Relaxed structures from a DFT study of the As vacancy at the coherent twin boundary on (111) in BAs (F-43m); a rotation twin

They can include metastable forms, forms that only their symmetry keeps from distorting, and reference structures, such as a clean host or a free molecule. Many lattices were held, and may come from another functional. Learned potentials proposed many of the starting structures, and made any amorphous part.

A periodic cell with the fault and a point defect at one site (143 As and 144 B atoms, charge +1), relaxed in r2SCAN:
287
Lattice="10.1538 -5.8623 0 0 11.7246 0 0 0 33.2042" pbc="T T T"
As 5.077 -2.931 2.052
As 8.461 -2.93 2.052
As -0.001 0.001 2.053
As 3.384 0 2.052
As 6.769 0.001 2.051
As 1.692 2.932 2.052
As 5.076 2.932 2.052
As 8.461 2.932 2.052
As -0.001 5.863 2.052
As 3.384 5.863 2.051
As 6.769 5.863 2.052
As 1.692 8.794 2.052
B 6.771 -3.908 2.743
B 1.692 -0.976 2.743
B 5.077 -0.977 2.742
B 8.461 -0.976 2.742
B 0 1.955 2.743
B 3.382 1.954 2.743
B 6.768 1.955 2.742
B 1.692 4.886 2.742
B 5.076 4.886 2.742
B 8.461 4.886 2.743
B -0.001 7.819 2.743
B 3.385 7.817 2.742
As 6.767 -3.907 4.818
As 10.153 -3.907 4.819
As 1.692 -0.977 4.819
As 5.076 -0.977 4.814
As 8.46 -0.976 4.814
As 3.385 1.955 4.818
As 6.768 1.954 4.814
As 10.153 1.953 4.818
As 1.691 4.886 4.814
As 5.075 4.886 4.814
As 8.46 4.885 4.819
As 3.384 7.817 4.814
B 8.463 -4.886 5.503
B 3.385 -1.954 5.505
B 6.769 -1.953 5.506
B 1.689 0.976 5.503
B 5.076 0.977 5.506
B 8.46 0.977 5.506
B -0.001 3.91 5.505
B 3.383 3.91 5.506
B 6.767 3.908 5.505
B 10.153 3.911 5.503
B 1.692 6.84 5.506
B 5.075 6.839 5.506
As 8.456 -4.883 7.602
As 3.386 -1.955 7.575
As 6.767 -1.953 7.576
As 10.153 -1.951 7.575
As 1.695 0.979 7.602
As 5.077 0.978 7.576
As 8.46 0.976 7.576
As 3.384 3.909 7.576
As 6.765 3.907 7.575
As 10.152 3.904 7.602
As 1.691 6.838 7.576
As 5.074 6.84 7.576
B 10.152 -5.862 8.122
B 5.077 -2.932 8.27
B 8.461 -2.926 8.268
B 3.387 -0.003 8.268
B 6.768 0 8.27
B 10.153 0.002 8.27
B 1.691 2.936 8.268
B 5.074 2.931 8.27
B 8.456 2.929 8.268
B 3.383 5.863 8.27
B 6.764 5.86 8.268
B 1.695 8.792 8.268
As 5.081 -2.935 10.362
As 8.482 -2.939 10.353
As 3.366 -0.015 10.353
As 6.768 -0.001 10.358
As 10.153 0.006 10.361
As 1.669 2.923 10.353
As 5.07 2.928 10.361
As 8.456 2.954 10.353
As 6.785 5.847 10.353
As 3.383 5.863 10.358
As 1.695 8.817 10.353
B 8.34 -4.816 11.109
B 3.389 -1.958 11.069
B 6.769 -1.956 11.066
B 10.153 -1.947 11.069
B 1.811 1.046 11.109
B 5.074 0.977 11.065
B 8.461 0.977 11.066
B 10.153 3.77 11.109
B 3.383 3.907 11.065
B 6.762 3.905 11.069
B 1.69 6.841 11.066
B 5.077 6.84 11.065
As 8.478 -4.896 13.126
As 3.388 -1.957 13.133
As 6.773 -1.955 13.13
As 10.153 -1.949 13.133
As 1.673 0.966 13.126
As 5.073 0.973 13.13
As 8.459 0.981 13.13
As 3.379 3.907 13.129
As 6.764 3.905 13.132
As 10.153 3.928 13.126
As 1.693 6.844 13.13
As 5.079 6.836 13.13
B 10.152 -3.901 13.822
B 1.697 -0.981 13.822
B 5.077 -0.979 13.824
B 8.461 -0.975 13.824
B 10.153 1.95 13.823
B 3.387 1.956 13.822
B 6.766 1.953 13.824
B 1.691 4.887 13.824
B 5.074 4.883 13.824
B 8.454 4.881 13.822
B 3.386 7.815 13.824
B 6.764 7.818 13.823
As 6.771 -3.91 15.896
As 1.692 -0.978 15.895
As 5.078 -0.978 15.896
As 8.461 -0.976 15.896
As -0.001 1.954 15.895
As 3.381 1.952 15.896
As 6.767 1.953 15.896
As 1.692 4.887 15.896
As 5.075 4.884 15.896
As 8.46 4.885 15.895
As -0.001 7.819 15.896
As 3.385 7.815 15.896
B 5.076 -2.932 16.584
B 8.461 -2.931 16.584
B -0.001 0 16.583
B 3.384 -0.001 16.584
B 6.768 0 16.586
B 1.691 2.931 16.584
B 5.076 2.931 16.584
B 8.46 2.931 16.584
B -0.001 5.862 16.584
B 3.384 5.862 16.586
B 6.768 5.861 16.584
B 1.693 8.793 16.584
As 5.078 -2.932 18.658
As 8.462 -2.931 18.658
As 0 0 18.657
As 3.384 -0.001 18.658
As 6.769 0 18.659
As 1.692 2.931 18.658
As 5.076 2.93 18.658
As 8.461 2.931 18.658
As 0 5.863 18.658
As 3.384 5.862 18.659
As 6.769 5.862 18.658
As 1.692 8.793 18.658
B 8.461 -4.886 19.347
B 3.385 -1.955 19.347
B 6.769 -1.955 19.347
B 1.692 0.977 19.346
B 5.076 0.976 19.347
B 8.461 0.977 19.347
B 0 3.908 19.347
B 3.384 3.908 19.347
B 6.768 3.908 19.347
B 1.692 6.839 19.347
B 5.077 6.839 19.347
B 0 9.77 19.346
As 8.462 -4.886 21.42
As 3.385 -1.954 21.42
As 6.77 -1.954 21.421
As 1.692 0.977 21.42
As 5.077 0.977 21.421
As 8.462 0.977 21.42
As 0 3.908 21.42
As 3.384 3.908 21.42
As 6.769 3.908 21.42
As 1.693 6.84 21.421
As 5.077 6.839 21.42
As 0 9.77 21.42
B 6.769 -3.909 22.11
B 1.692 -0.977 22.109
B 5.077 -0.978 22.11
B 8.462 -0.977 22.11
B 0 1.954 22.109
B 3.384 1.954 22.109
B 6.769 1.954 22.11
B 1.692 4.885 22.11
B 5.077 4.885 22.11
B 8.462 4.885 22.109
B 0 7.816 22.11
B 3.385 7.816 22.11
As 6.77 -3.908 24.181
As 1.693 -0.977 24.181
As 5.078 -0.977 24.181
As 8.462 -0.977 24.181
As 0.001 1.954 24.181
As 3.385 1.954 24.181
As 6.77 1.954 24.182
As 1.693 4.885 24.181
As 5.077 4.885 24.181
As 8.462 4.885 24.181
As 0.001 7.817 24.181
As 3.385 7.817 24.181
B 5.077 -2.931 24.872
B 8.462 -2.931 24.872
B 0 0 24.872
B 3.385 0 24.872
B 6.77 0 24.872
B 1.693 2.931 24.872
B 5.077 2.931 24.872
B 8.462 2.931 24.872
B 0 5.863 24.872
B 3.385 5.862 24.872
B 6.77 5.862 24.872
B 1.693 8.794 24.872
As 5.078 -2.931 26.966
As 8.462 -2.931 26.966
As 0.001 0 26.966
As 3.385 0 26.966
As 6.77 0 26.966
As 1.693 2.931 26.966
As 5.078 2.931 26.966
As 8.462 2.931 26.966
As 0.001 5.863 26.966
As 3.385 5.863 26.966
As 6.77 5.863 26.966
As 1.693 8.794 26.966
B 6.77 -3.908 27.661
B 1.693 -0.977 27.661
B 5.078 -0.977 27.661
B 8.462 -0.977 27.661
B 0.001 1.955 27.661
B 3.385 1.954 27.661
B 6.77 1.955 27.661
B 1.693 4.886 27.661
B 5.078 4.886 27.661
B 8.462 4.886 27.661
B 0.001 7.817 27.661
B 3.386 7.817 27.661
As 6.77 -3.908 29.73
As 1.693 -0.977 29.73
As 5.078 -0.977 29.73
As 8.462 -0.976 29.73
As 0.001 1.955 29.73
As 3.385 1.955 29.73
As 6.77 1.955 29.73
As 1.693 4.886 29.73
As 5.078 4.886 29.73
As 8.462 4.886 29.73
As 0.001 7.817 29.73
As 3.385 7.817 29.73
B 8.462 -4.885 30.42
B 3.385 -1.954 30.42
B 6.77 -1.954 30.42
B 1.693 0.978 30.42
B 5.078 0.978 30.42
B 8.462 0.978 30.42
B 0.001 3.909 30.42
B 3.385 3.909 30.42
B 6.77 3.909 30.42
B 1.693 6.84 30.42
B 5.078 6.84 30.42
B 0.001 9.771 30.42
As 8.462 -4.885 32.493
As 3.385 -1.954 32.493
As 6.77 -1.954 32.493
As 1.692 0.978 32.493
As 5.077 0.978 32.493
As 8.462 0.978 32.493
As 0 3.909 32.493
As 3.385 3.909 32.492
As 6.769 3.909 32.493
As 1.692 6.84 32.493
As 5.077 6.84 32.493
As 0 9.771 32.493
B 5.078 -2.931 33.183
B 8.462 -2.931 33.183
B 0 0.001 33.183
B 3.385 0.001 33.183
B 6.769 0.001 33.183
B 1.692 2.932 33.183
B 5.076 2.932 33.183
B 8.462 2.932 33.183
B 0 5.864 33.183
B 3.385 5.863 33.183
B 6.77 5.863 33.183
B 1.693 8.795 33.183

A periodic cell with the fault and a point defect at one site (143 As and 144 B atoms, charge +1), relaxed in r2SCAN:
287
Lattice="10.1538 -5.8623 0 0 11.7246 0 0 0 33.2042" pbc="T T T"
As 5.077 -2.932 2.051
As 8.459 -2.93 2.053
As 3.386 -0.001 2.054
As 6.769 0 2.051
As 1.692 2.932 2.053
As 5.079 2.933 2.054
As 8.462 2.931 2.051
As -0.001 5.862 2.051
As 3.385 5.862 2.051
As 6.769 5.863 2.051
As 10.153 5.862 2.053
As 1.692 8.791 2.054
B 6.769 -3.909 2.744
B 1.692 -0.975 2.735
B 5.078 -0.978 2.742
B 8.462 -0.976 2.744
B 0.002 1.953 2.735
B 3.382 1.953 2.735
B 6.77 1.954 2.744
B 1.692 4.887 2.743
B 5.077 4.886 2.744
B 8.46 4.884 2.743
B -0.001 7.816 2.744
B 3.385 7.816 2.744
As 6.768 -3.908 4.815
As 10.148 -3.905 4.836
As 5.079 -0.978 4.814
As 8.461 -0.976 4.815
As 3.39 1.958 4.836
As 6.77 1.955 4.815
As 1.692 4.888 4.814
As 5.077 4.886 4.815
As 8.459 4.884 4.814
As 0 7.816 4.815
As 3.384 7.816 4.815
As 1.692 10.742 4.836
B 1.693 0.977 5.326
B 3.391 -1.954 5.506
B 6.771 -1.955 5.508
B 5.08 0.972 5.505
B 8.462 0.977 5.508
B 0.003 3.914 5.506
B 3.381 3.914 5.506
B 6.768 3.908 5.509
B 10.148 3.908 5.505
B 1.692 6.841 5.508
B 5.077 6.84 5.508
B 8.458 6.834 5.506
As 8.481 -4.872 7.57
As 6.765 -1.951 7.577
As 10.152 -1.977 7.57
As 5.059 0.991 7.57
As 8.462 0.977 7.575
As 3.387 3.886 7.57
As 6.774 3.912 7.577
As 1.693 6.835 7.577
As 5.077 6.841 7.575
As 0.021 9.781 7.57
As 3.364 9.781 7.57
B 5.076 -2.928 8.278
B 8.457 -2.928 8.28
B 3.504 -0.068 8.324
B 6.768 -0.001 8.278
B 5.082 2.934 8.28
B 8.462 2.933 8.278
B 1.693 3.069 8.324
B 10.034 5.794 8.324
B 0.002 5.86 8.278
B 3.383 5.862 8.278
B 6.772 5.863 8.278
B 1.692 8.789 8.28
As 5.074 -2.929 10.366
As 8.457 -2.928 10.368
As 0.003 0.002 10.353
As 3.382 0.003 10.353
As 6.767 0.002 10.365
As 1.693 2.928 10.353
As 5.082 2.935 10.368
As 8.465 2.933 10.366
As 0 5.859 10.366
As 3.385 5.86 10.366
As 6.772 5.865 10.366
As 1.692 8.789 10.368
B 8.462 -4.879 11.062
B 6.765 -1.951 11.062
B 10.149 -1.958 11.062
B 1.692 0.977 11.063
B 5.076 0.984 11.062
B 8.461 0.977 11.061
B 3.389 3.905 11.062
B 6.774 3.911 11.062
B 1.692 6.835 11.062
B 5.077 6.84 11.061
B 0.006 9.769 11.062
B 3.379 9.769 11.062
As 8.463 -4.884 13.132
As 3.383 -1.952 13.132
As 6.767 -1.952 13.131
As 1.692 0.978 13.137
As 5.075 0.978 13.132
As 8.462 0.977 13.13
As 0 3.907 13.132
As 3.384 3.907 13.132
As 6.771 3.91 13.131
As 1.692 6.838 13.131
As 5.077 6.84 13.131
As 0.002 9.772 13.132
B 6.768 -3.907 13.82
B 10.152 -3.907 13.824
B 1.692 -0.978 13.823
B 5.075 -0.976 13.821
B 8.46 -0.977 13.82
B 3.386 1.955 13.823
B 6.77 1.956 13.819
B 1.692 4.884 13.821
B 5.078 4.886 13.819
B 8.463 4.887 13.821
B 0 7.816 13.82
B 3.384 7.816 13.819
As 6.769 -3.908 15.893
As 1.692 -0.976 15.896
As 5.077 -0.976 15.894
As 8.462 -0.976 15.893
As 0 1.955 15.896
As 3.385 1.955 15.896
As 6.769 1.955 15.893
As 1.692 4.886 15.894
As 5.077 4.886 15.893
As 8.462 4.886 15.894
As 0 7.817 15.893
As 3.385 7.817 15.893
B 5.077 -2.93 16.583
B 8.461 -2.93 16.583
B 0 0 16.584
B 3.385 0.001 16.584
B 6.769 0.001 16.583
B 1.692 2.932 16.584
B 5.077 2.932 16.583
B 8.462 2.932 16.582
B 0 5.863 16.583
B 3.385 5.863 16.583
B 6.769 5.863 16.583
B 1.692 8.794 16.583
As 5.077 -2.931 18.656
As 8.461 -2.931 18.656
As 0 0 18.657
As 3.385 0 18.657
As 6.769 0 18.656
As 1.692 2.932 18.657
As 5.077 2.932 18.656
As 8.461 2.932 18.656
As 0 5.863 18.656
As 3.384 5.863 18.656
As 6.769 5.863 18.656
As 1.692 8.794 18.656
B 8.461 -4.885 19.346
B 3.384 -1.954 19.346
B 6.769 -1.954 19.346
B 1.692 0.977 19.346
B 5.077 0.978 19.346
B 8.461 0.978 19.346
B 0 3.909 19.346
B 3.385 3.909 19.346
B 6.769 3.909 19.346
B 1.692 6.84 19.346
B 5.077 6.84 19.346
B 0 9.771 19.346
As 8.461 -4.885 21.419
As 3.385 -1.954 21.419
As 6.769 -1.954 21.419
As 1.692 0.977 21.419
As 5.077 0.977 21.419
As 8.461 0.977 21.419
As 0 3.909 21.419
As 3.385 3.909 21.419
As 6.769 3.909 21.419
As 1.692 6.84 21.419
As 5.077 6.84 21.419
As 0 9.771 21.419
B 6.769 -3.908 22.109
B 1.692 -0.977 22.109
B 5.077 -0.977 22.109
B 8.461 -0.977 22.109
B 0 1.954 22.108
B 3.384 1.954 22.108
B 6.769 1.954 22.108
B 1.692 4.886 22.109
B 5.077 4.886 22.109
B 8.461 4.886 22.108
B 0 7.817 22.109
B 3.384 7.817 22.109
As 6.769 -3.908 24.18
As 1.692 -0.977 24.18
As 5.077 -0.977 24.18
As 8.461 -0.977 24.18
As 0 1.954 24.18
As 3.385 1.954 24.18
As 6.769 1.954 24.18
As 1.692 4.885 24.18
As 5.077 4.885 24.18
As 8.461 4.885 24.18
As 0 7.817 24.18
As 3.384 7.817 24.18
B 5.076 -2.931 24.871
B 8.461 -2.931 24.871
B 0 0 24.871
B 3.384 0 24.871
B 6.769 0 24.871
B 1.692 2.931 24.871
B 5.077 2.931 24.871
B 8.461 2.931 24.871
B 0 5.862 24.871
B 3.384 5.862 24.871
B 6.769 5.863 24.871
B 1.692 8.794 24.871
As 5.077 -2.932 26.965
As 8.461 -2.932 26.965
As 0 0 26.965
As 3.384 0 26.965
As 6.769 0 26.965
As 1.692 2.931 26.965
As 5.077 2.931 26.966
As 8.461 2.931 26.965
As 0 5.862 26.965
As 3.384 5.862 26.965
As 6.769 5.862 26.965
As 1.692 8.793 26.965
B 6.769 -3.908 27.661
B 1.692 -0.977 27.661
B 5.077 -0.977 27.661
B 8.461 -0.977 27.661
B 0 1.954 27.661
B 3.384 1.954 27.661
B 6.769 1.954 27.661
B 1.692 4.885 27.661
B 5.077 4.885 27.661
B 8.461 4.885 27.661
B 0 7.816 27.661
B 3.384 7.816 27.661
As 6.769 -3.909 29.73
As 5.077 -0.978 29.73
As 8.461 -0.978 29.729
As -0.001 1.954 29.73
As 3.384 1.954 29.73
As 6.769 1.953 29.73
As 1.692 4.885 29.73
As 5.077 4.885 29.73
As 8.461 4.884 29.73
As 0 7.816 29.73
As 3.384 7.816 29.73
As 1.692 10.747 29.73
B 8.461 -4.886 30.42
B 3.385 -1.955 30.42
B 6.77 -1.955 30.42
B 1.692 0.976 30.419
B 5.077 0.976 30.42
B 8.461 0.976 30.42
B 0 3.908 30.42
B 3.384 3.908 30.42
B 6.768 3.907 30.42
B 1.692 6.84 30.42
B 5.077 6.839 30.42
B 0 9.77 30.42
As 8.461 -4.886 32.492
As 3.385 -1.955 32.492
As 6.769 -1.954 32.493
As 1.692 0.977 32.493
As 5.077 0.977 32.492
As 8.461 0.976 32.492
As -0.001 3.908 32.492
As 3.385 3.908 32.492
As 6.769 3.908 32.493
As 1.692 6.839 32.493
As 5.077 6.839 32.492
As 0 9.77 32.492
B 5.077 -2.932 33.184
B 8.463 -2.932 33.182
B 0 -0.001 33.182
B 3.384 0 33.182
B 6.769 0 33.183
B 1.692 2.931 33.182
B 5.076 2.93 33.183
B 8.461 2.93 33.183
B 0 5.862 33.183
B 3.385 5.862 33.184
B 6.769 5.862 33.184
B 1.692 8.794 33.183

A periodic cell with the fault and a point defect at one site (143 As and 144 B atoms, charge +1), relaxed in r2SCAN:
287
Lattice="10.1538 -5.8623 0 0 11.7246 0 0 0 33.2042" pbc="T T T"
As 5.079 -2.93 2.052
As 8.463 -2.93 2.051
As 0.001 0.001 2.052
As 3.386 0.001 2.052
As 6.771 0.001 2.052
As 1.694 2.932 2.052
As 5.078 2.932 2.051
As 8.463 2.932 2.052
As 0.002 5.864 2.052
As 3.386 5.864 2.052
As 6.77 5.863 2.052
As 1.694 8.795 2.051
B 6.771 -3.907 2.743
B 1.694 -0.976 2.742
B 5.079 -0.976 2.742
B 8.464 -0.976 2.743
B 0.001 1.955 2.742
B 3.386 1.955 2.742
B 6.77 1.955 2.743
B 1.694 4.886 2.742
B 5.078 4.886 2.743
B 8.463 4.886 2.742
B 0.002 7.818 2.743
B 3.386 7.819 2.743
As 6.771 -3.907 4.816
As 1.693 -0.977 4.815
As 5.078 -0.976 4.815
As 8.463 -0.977 4.816
As 0.001 1.955 4.815
As 3.386 1.955 4.815
As 6.77 1.954 4.816
As 1.693 4.886 4.815
As 5.078 4.886 4.816
As 8.463 4.886 4.815
As 0.001 7.818 4.816
As 3.386 7.818 4.816
B 8.464 -4.885 5.506
B 3.386 -1.951 5.506
B 6.77 -1.953 5.506
B 1.693 0.978 5.503
B 5.077 0.977 5.506
B 8.463 0.978 5.506
B 0.003 3.908 5.506
B 3.385 3.908 5.506
B 6.77 3.909 5.506
B 1.694 6.84 5.506
B 5.078 6.841 5.506
B 0.001 9.773 5.506
As 8.462 -4.885 7.58
As 3.384 -1.954 7.58
As 6.768 -1.953 7.576
As 1.692 0.977 7.577
As 5.077 0.977 7.58
As 8.462 0.977 7.576
As 0 3.908 7.581
As 3.385 3.908 7.58
As 6.771 3.909 7.576
As 1.693 6.838 7.576
As 5.077 6.84 7.576
As 0 9.771 7.581
B 5.077 -2.931 8.269
B 8.46 -2.93 8.268
B 0.003 0.002 8.268
B 3.381 0.002 8.268
B 6.769 0.001 8.269
B 1.693 2.927 8.268
B 5.078 2.932 8.268
B 8.462 2.931 8.27
B 0 5.862 8.269
B 3.385 5.862 8.269
B 6.769 5.863 8.27
B 1.692 8.792 8.268
As 5.076 -2.931 10.362
As 8.459 -2.93 10.361
As 0.002 0.001 10.392
As 3.382 0.001 10.392
As 6.769 0 10.362
As 1.692 2.928 10.391
As 5.079 2.932 10.361
As 8.461 2.931 10.362
As 0 5.861 10.362
As 3.384 5.862 10.362
As 6.769 5.862 10.362
As 1.692 8.791 10.361
B 1.692 0.977 10.95
B 8.459 -4.881 11.058
B 6.767 -1.953 11.06
B 10.148 -1.956 11.057
B 5.078 0.982 11.057
B 8.461 0.976 11.059
B 3.389 3.907 11.057
B 6.77 3.908 11.06
B 1.692 6.837 11.06
B 5.076 6.839 11.059
B 0.002 9.766 11.057
B 3.38 9.766 11.057
As 6.771 -1.958 13.126
As 3.387 -1.936 13.119
As 5.06 0.963 13.119
As 8.46 0.975 13.124
As 0.017 3.9 13.119
As 3.365 3.9 13.119
As 6.764 3.905 13.126
As 10.148 3.927 13.119
As 1.691 6.843 13.126
As 5.075 6.839 13.123
As 8.475 6.826 13.119
B 6.766 -3.907 13.825
B 5.079 -0.98 13.827
B 8.458 -0.979 13.826
B 6.768 1.955 13.825
B 1.691 4.888 13.827
B 5.077 4.884 13.825
B 8.456 4.882 13.827
B 0 7.813 13.825
B 3.382 7.814 13.826
B 10.026 -3.837 13.871
B 3.508 2.025 13.87
B 1.691 10.601 13.871
As 1.691 -0.956 15.888
As 5.079 -0.981 15.894
As 8.464 -0.98 15.893
As 0.018 1.941 15.887
As 3.363 1.941 15.886
As 6.764 1.949 15.892
As 10.151 1.957 15.892
As 1.69 4.889 15.894
As 5.071 4.883 15.892
As 8.456 4.882 15.894
As 3.384 7.819 15.893
As 6.77 7.812 15.892
B 8.456 -2.931 16.584
B 3.388 -0.005 16.585
B 6.768 -0.003 16.586
B 10.152 0.001 16.586
B 1.69 2.936 16.585
B 5.078 2.932 16.583
B 8.457 2.929 16.586
B 3.382 5.863 16.586
B 6.766 5.859 16.586
B 10.146 5.857 16.585
B 1.69 8.788 16.584
B 5.077 8.792 16.586
As 8.463 -2.935 18.658
As 3.383 -0.001 18.658
As 6.768 -0.002 18.659
As 10.152 0 18.659
As 1.69 2.93 18.658
As 5.072 2.928 18.658
As 8.458 2.929 18.658
As 3.382 5.862 18.658
As 6.766 5.86 18.658
As 10.152 5.861 18.658
As 1.69 8.796 18.658
As 5.076 8.791 18.658
B 6.767 -1.956 19.346
B 10.152 -1.955 19.347
B 1.69 0.976 19.347
B 5.075 0.975 19.347
B 8.459 0.976 19.349
B 3.382 3.907 19.347
B 6.767 3.907 19.346
B 10.151 3.907 19.347
B 1.69 6.838 19.346
B 5.075 6.838 19.349
B 8.459 6.837 19.347
B 3.383 9.769 19.347
As 6.769 -1.956 21.42
As 10.153 -1.955 21.421
As 1.691 0.976 21.421
As 5.075 0.976 21.421
As 8.46 0.976 21.421
As 3.383 3.907 21.421
As 6.767 3.907 21.42
As 10.152 3.907 21.421
As 1.691 6.84 21.42
As 5.075 6.838 21.421
As 8.46 6.838 21.421
As 3.383 9.77 21.421
B 10.152 -3.909 22.11
B 5.075 -0.978 22.109
B 8.46 -0.978 22.11
B 3.383 1.953 22.11
B 6.767 1.953 22.11
B 10.152 1.953 22.11
B 1.691 4.884 22.109
B 5.075 4.884 22.11
B 8.46 4.884 22.109
B 3.383 7.816 22.11
B 6.768 7.815 22.11
B 1.691 10.747 22.11
As 6.769 -3.908 24.182
As 1.692 -0.978 24.182
As 5.076 -0.978 24.181
As 8.461 -0.978 24.182
As -0.001 1.954 24.182
As 3.384 1.954 24.182
As 6.768 1.954 24.182
As 1.692 4.885 24.181
As 5.076 4.885 24.182
As 8.46 4.885 24.181
As -0.001 7.816 24.182
As 3.384 7.816 24.182
B 5.076 -2.932 24.872
B 8.461 -2.932 24.872
B 3.384 -0.001 24.872
B 6.768 0 24.872
B 1.691 2.931 24.872
B 5.076 2.931 24.872
B 8.461 2.931 24.872
B -0.001 5.862 24.872
B 3.384 5.862 24.872
B 6.768 5.862 24.872
B 10.153 5.862 24.871
B 1.691 8.793 24.872
As 5.077 -2.931 26.966
As 8.462 -2.931 26.967
As 0 0 26.966
As 3.385 0 26.966
As 6.769 0 26.966
As 1.692 2.932 26.966
As 5.077 2.931 26.967
As 8.461 2.931 26.966
As 0 5.863 26.966
As 3.385 5.863 26.966
As 6.769 5.862 26.966
As 1.692 8.794 26.967
B 6.769 -3.908 27.661
B 1.692 -0.976 27.661
B 5.077 -0.977 27.661
B 8.462 -0.977 27.661
B 0 1.954 27.661
B 3.385 1.954 27.661
B 6.77 1.954 27.661
B 1.693 4.886 27.661
B 5.077 4.886 27.661
B 8.462 4.886 27.661
B 0 7.817 27.661
B 3.385 7.817 27.661
As 6.77 -3.908 29.73
As 1.693 -0.976 29.73
As 5.078 -0.976 29.731
As 8.462 -0.976 29.73
As 0.001 1.955 29.73
As 3.385 1.955 29.73
As 6.77 1.955 29.73
As 1.693 4.886 29.731
As 5.078 4.886 29.73
As 8.462 4.886 29.731
As 0.001 7.817 29.73
As 3.385 7.817 29.73
B 8.463 -4.884 30.42
B 3.385 -1.953 30.42
B 6.77 -1.953 30.42
B 1.693 0.978 30.42
B 5.078 0.978 30.42
B 8.463 0.978 30.42
B 0.001 3.909 30.42
B 3.386 3.909 30.42
B 6.77 3.909 30.42
B 1.693 6.841 30.42
B 5.078 6.84 30.42
B 0.001 9.771 30.42
As 8.463 -4.885 32.493
As 3.386 -1.953 32.493
As 6.77 -1.953 32.493
As 1.694 0.978 32.493
As 5.078 0.978 32.493
As 8.463 0.978 32.493
As 0.001 3.909 32.493
As 3.385 3.91 32.493
As 6.77 3.909 32.492
As 1.693 6.84 32.492
As 5.078 6.84 32.493
As 0.001 9.772 32.493
B 5.079 -2.93 33.183
B 8.463 -2.93 33.183
B 0.002 0.001 33.183
B 3.386 0.001 33.183
B 6.771 0.001 33.183
B 1.694 2.932 33.183
B 5.078 2.932 33.182
B 8.463 2.932 33.183
B 0.001 5.864 33.183
B 3.386 5.864 33.183
B 6.77 5.863 33.183
B 1.694 8.795 33.182
